Relaxed structures: AlAs0.8125Sb0.1875/In0.5625Al0.1875Ga0.25As on InP(001)

Each layer is strained to the substrate's lattice, and an alloy is one quasirandom cell.

A superlattice of the two layers (Al28As44Ga5In15Sb4), relaxed in r2SCAN:
96
Lattice="8.3226 0 0 0 8.3226 0 0 0 34.6112" pbc="T T T"
Al 8.313 0.051 0.749
Al 4.172 0.024 0.809
Al 4.172 4.141 0.819
Al 8.313 4.118 0.782
As 2.061 0.047 2.127
As 2.066 4.119 2.143
As 6.264 0.028 2.152
As 6.258 4.137 2.167
Al 1.989 6.247 3.434
Al 6.337 6.247 3.466
Al 2.081 2.08 3.56
Al 6.244 2.08 3.562
As 0.002 2.081 4.906
As 0.01 6.244 4.894
Sb 4.155 6.246 4.934
As 4.162 2.08 4.952
Al 0.004 0.006 6.258
Al 0.004 4.158 6.258
Al 4.161 0.096 6.414
Al 4.161 4.069 6.412
As 2.023 0.018 7.694
As 6.303 0.016 7.691
As 2.022 4.146 7.697
As 6.304 4.148 7.694
Al 1.971 6.245 9.045
Al 6.355 6.245 9.046
Al 1.955 2.08 9.069
Al 6.371 2.08 9.069
As 0.003 2.075 10.549
Sb 4.161 2.081 10.52
Sb 4.162 6.245 10.51
As 0.002 6.25 10.536
Al 0.004 0.011 11.934
Al 0.004 4.153 11.904
Al 4.16 4.169 12.095
Al 4.16 8.319 12.1
As 6.301 4.152 13.347
As 2.041 0.009 13.389
As 6.285 0.015 13.377
As 2.024 4.159 13.36
Al 1.974 6.234 14.725
Al 6.352 6.233 14.692
Al 2.066 2.098 14.754
Al 6.26 2.098 14.751
As 0.001 2.08 16.085
As 4.163 2.161 16.106
As 8.308 6.244 16.144
Sb 4.179 6.169 16.176
In 8.306 0.03 17.7
In 4.179 0.115 17.748
Ga 4.176 4.045 17.694
In 8.308 4.13 17.695
As 2.188 4.122 19.127
As 6.135 4.028 19.188
As 2.068 0.015 19.262
As 6.256 0.122 19.327
Al 6.219 2.119 20.743
In 2.134 6.189 20.735
In 6.198 6.197 20.679
In 2.101 2.115 20.794
As 8.2 2.192 22.189
As 8.301 6.134 22.217
As 4.284 2.077 22.277
As 4.195 6.244 22.346
Al 4.213 0.01 23.67
In 8.253 0.005 23.663
Ga 4.213 4.15 23.655
Ga 8.263 4.159 23.652
As 2.077 4.15 24.91
As 2.182 0.005 25.016
As 6.236 4.158 25.111
As 6.12 8.317 25.224
In 2.118 2.116 26.531
Al 6.207 2.11 26.534
In 2.116 6.201 26.532
Ga 6.202 6.199 26.54
As 8.221 2.083 27.91
As 8.214 6.239 27.937
As 4.267 2.197 28.037
As 4.269 6.13 28.06
In 4.219 0.013 29.497
In 8.253 0.015 29.495
In 8.265 4.146 29.5
Ga 4.224 4.15 29.53
As 2.174 4.167 30.89
As 2.076 8.313 30.971
As 6.152 4.068 31.068
As 6.235 0.095 31.151
In 2.111 2.101 32.496
In 2.099 6.218 32.518
Al 6.217 2.1 32.552
In 6.229 6.222 32.57
As 4.248 2.087 34.041
As 8.241 2.103 33.963
As 0.016 6.23 34.112
As 4.149 6.24 34.144
